Relaxed crystal structures

Sr2Cu2Ga (P-3m1), relaxed in r2SCAN:
{"group": "P-3m1", "cell": {"a": 4.245, "c": 8.957}, "sites": [["Ga", "1a", 0, 0, 0], ["Cu", "2d", "1/3", "2/3", 0.9562], ["Sr", "2d", "1/3", "2/3", 0.2904]]}

Ba2Cu2Ga (P-3m1), relaxed in r2SCAN:
{"group": "P-3m1", "cell": {"a": 4.31, "c": 9.651}, "sites": [["Ga", "1a", 0, 0, 0], ["Cu", "2d", "1/3", "2/3", 0.961], ["Ba", "2d", "1/3", "2/3", 0.2818]]}

Pt2CuGa (I4/mmm), relaxed in r2SCAN:
{"group": "I4/mmm", "cell": {"a": 3.999, "c": 6.967}, "sites": [["Ga", "2a", 0, 0, 0], ["Cu", "2b", 0, 0, 0.5], ["Pt", "4d", 0, 0.5, 0.25]]}

Pt2CuGa (P4/mmm), relaxed in PBEsol:
{"group": "P4/mmm", "cell": {"a": 2.835, "c": 6.865}, "sites": [["Ga", "1a", 0, 0, 0], ["Cu", "1b", 0, 0, 0.5], ["Pt", "2h", 0.5, 0.5, 0.2469]]}

Pt2CuGa (P4/mmm), relaxed in r2SCAN:
{"group": "P4/mmm", "cell": {"a": 2.85, "c": 6.887}, "sites": [["Ga", "1a", 0, 0, 0], ["Cu", "1b", 0, 0, 0.5], ["Pt", "2h", 0.5, 0.5, 0.2455]]}

Pd2CuGa (I4/mmm), relaxed in PBEsol:
{"group": "I4/mmm", "cell": {"a": 3.986, "c": 6.785}, "sites": [["Ga", "2a", 0, 0, 0], ["Cu", "2b", 0, 0, 0.5], ["Pd", "4d", 0, 0.5, 0.25]]}

Pt2CuGa (Cmmm), relaxed in r2SCAN:
{"group": "Cmmm", "cell": {"a": 5.617, "b": 7.009, "c": 2.84}, "sites": [["Ga", "2a", 0, 0, 0], ["Cu", "2b", 0.5, 0, 0], ["Pt", "4f", 0.25, 0.25, 0.5]]}

Pd2CuGa (Cmcm), relaxed in r2SCAN:
{"group": "Cmcm", "cell": {"a": 6.766, "b": 5.705, "c": 5.672}, "sites": [["Ga", "4c", 0, 0.2366, 0.25], ["Cu", "4c", 0, 0.7671, 0.25], ["Pd", "8e", 0.2632, 0, 0]]}

Sr2Cu2Ga (R-3m), relaxed in r2SCAN:
{"group": "R-3m", "cell": {"a": 4.254, "c": 26.78}, "sites": [["Ga", "3a", 0, 0, 0], ["Cu", "6c", 0, 0, 0.3478], ["Sr", "6c", 0, 0, 0.237]]}

Sr2Cu2Ga (C2/c), relaxed in r2SCAN:
{"group": "C2/c", "cell": {"a": 10.15, "b": 5.979, "c": 8.129, "beta": 101.94}, "sites": [["Sr", "8f", 0.3435, 0.1133, 0.3426], ["Cu", "8f", 0.1073, 0.1083, 0.0001], ["Ga", "4e", 0, 0.1284, 0.25]]}
